Relaxed surfaces of Cu3Sb2Te3 (Pmmn)

Miller indices refer to the conventional cell with roughly a = 17.0 Å, b = 4.3 Å, c = 6.0 Å. A slab's termination, or an adsorbate's site, needn't be the most stable one. Unless it was free, the lattice is the bulk crystal's, which may come from another functional.

A (310) slab with F added as an adsorbate (18 Cu, 1 F, 12 Sb and 18 Te atoms), relaxed in r2SCAN with the first 25 atoms held:
49
Lattice="6.0559 0 0 0 21.2902 0 0 0 24.516" pbc="T T F"
Sb 1.594 2.918 6.62
Sb 4.481 13.537 6.581
Te 5.592 0.903 7.123
Te 0.659 11.275 7.057
Te 3.826 8.253 7.398
Te 2.336 19.033 7.409
Te 5.22 15.907 7.929
Te 0.785 5.235 8.052
Cu 1.715 9.236 8.27
Sb 2.318 13.18 8.414
Cu 1.422 16.962 8.429
Sb 3.767 2.574 8.564
Cu 4.525 6.133 8.603
Cu 5.421 9.769 8.745
Cu 0.666 20.451 8.663
Cu 3.681 17.765 9.164
Cu 2.343 7.043 9.3
Cu 0.743 14.884 9.672
Cu 5.382 4.187 9.904
Sb 2.078 0.769 10.03
Sb 3.954 11.41 9.988
Te 5.369 19.206 10.445
Te 0.645 8.504 10.611
Te 2.396 16.324 10.932
Te 3.66 5.663 11.084
Te 5.383 13.489 11.402
Te 0.708 2.776 11.553
Sb 2.06 10.617 12.033
Sb 3.982 21.225 11.988
Cu 0.68 17.831 12.098
Cu 5.294 7.115 12.346
Cu 3.684 14.908 12.727
Cu 2.392 4.226 12.844
Cu 5.43 1.526 13.328
Cu 0.605 12.269 13.303
Cu 1.512 15.926 13.404
Sb 3.867 8.917 13.454
Sb 2.295 19.425 13.469
Cu 4.29 12.765 13.869
Te 5.243 16.793 13.928
Cu 4.388 5.267 13.963
Te 0.776 5.93 13.981
Te 3.736 2.914 14.549
Te 2.161 13.829 14.615
Te 0.471 21.102 14.898
Te 5.367 10.751 14.972
Sb 4.465 19.09 15.404
Sb 2.086 7.91 15.483
F 3.554 6.567 15.7

A (310) slab with F added as an adsorbate (18 Cu, 1 F, 12 Sb and 18 Te atoms), relaxed in r2SCAN with the first 25 atoms held:
49
Lattice="6.0559 0 0 0 21.2902 0 0 0 24.516" pbc="T T F"
Sb 1.594 2.918 6.62
Sb 4.481 13.537 6.581
Te 5.592 0.903 7.123
Te 0.659 11.275 7.057
Te 3.826 8.253 7.398
Te 2.336 19.033 7.409
Te 5.22 15.907 7.929
Te 0.785 5.235 8.052
Cu 1.715 9.236 8.27
Sb 2.318 13.18 8.414
Cu 1.422 16.962 8.429
Sb 3.767 2.574 8.564
Cu 4.525 6.133 8.603
Cu 5.421 9.769 8.745
Cu 0.666 20.451 8.663
Cu 3.681 17.765 9.164
Cu 2.343 7.043 9.3
Cu 0.743 14.884 9.672
Cu 5.382 4.187 9.904
Sb 2.078 0.769 10.03
Sb 3.954 11.41 9.988
Te 5.369 19.206 10.445
Te 0.645 8.504 10.611
Te 2.396 16.324 10.932
Te 3.66 5.663 11.084
Te 5.385 13.485 11.399
Te 0.698 2.769 11.556
Sb 3.978 21.221 11.992
Sb 2.077 10.591 12.05
Cu 0.679 17.832 12.097
Cu 5.327 7.109 12.357
Cu 3.678 14.904 12.717
Cu 2.386 4.199 12.837
Cu 5.421 1.52 13.34
Cu 0.603 12.25 13.292
Cu 1.513 15.932 13.406
Sb 3.857 8.878 13.504
Sb 2.294 19.418 13.473
Cu 4.527 5.114 13.7
Cu 4.283 12.769 13.853
Te 5.239 16.789 13.924
Te 0.839 5.956 14.012
Te 3.735 2.915 14.571
Te 2.151 13.826 14.602
Te 0.471 21.095 14.905
Te 5.342 10.768 14.972
Sb 4.465 19.081 15.408
Sb 1.997 8.022 15.551
F 3.422 6.802 16.102

A (310) slab (18 Cu, 12 Sb and 18 Te atoms), relaxed in r2SCAN with the first 25 atoms held:
48
Lattice="6.0559 0 0 0 21.2902 0 0 0 24.516" pbc="T T F"
Sb 1.594 2.918 6.62
Sb 4.481 13.537 6.581
Te 5.592 0.903 7.123
Te 0.659 11.275 7.057
Te 3.826 8.253 7.398
Te 2.336 19.033 7.409
Te 5.22 15.907 7.929
Te 0.785 5.235 8.052
Cu 1.715 9.236 8.27
Sb 2.318 13.18 8.414
Cu 1.422 16.962 8.429
Sb 3.767 2.574 8.564
Cu 4.525 6.133 8.603
Cu 5.421 9.769 8.745
Cu 0.666 20.451 8.663
Cu 3.681 17.765 9.164
Cu 2.343 7.043 9.3
Cu 0.743 14.884 9.672
Cu 5.382 4.187 9.904
Sb 2.078 0.769 10.03
Sb 3.954 11.41 9.988
Te 5.369 19.206 10.445
Te 0.645 8.504 10.611
Te 2.396 16.324 10.932
Te 3.66 5.663 11.084
Te 5.412 13.484 11.407
Te 0.686 2.781 11.571
Sb 2.103 10.576 12.028
Sb 3.977 21.218 11.987
Cu 0.674 17.801 12.113
Cu 5.314 7.104 12.343
Cu 3.709 14.942 12.716
Cu 2.368 4.229 12.854
Cu 0.635 12.215 13.271
Cu 5.388 1.538 13.353
Cu 1.526 15.849 13.412
Sb 2.284 19.414 13.453
Cu 4.628 5.029 13.585
Sb 3.737 8.805 13.603
Cu 4.341 12.75 13.747
Te 5.267 16.75 13.959
Te 0.831 6.08 14.091
Te 3.717 2.959 14.605
Te 2.228 13.731 14.618
Te 0.46 21.088 14.894
Te 5.396 10.709 14.958
Sb 1.577 8.448 15.437
Sb 4.46 19.068 15.392
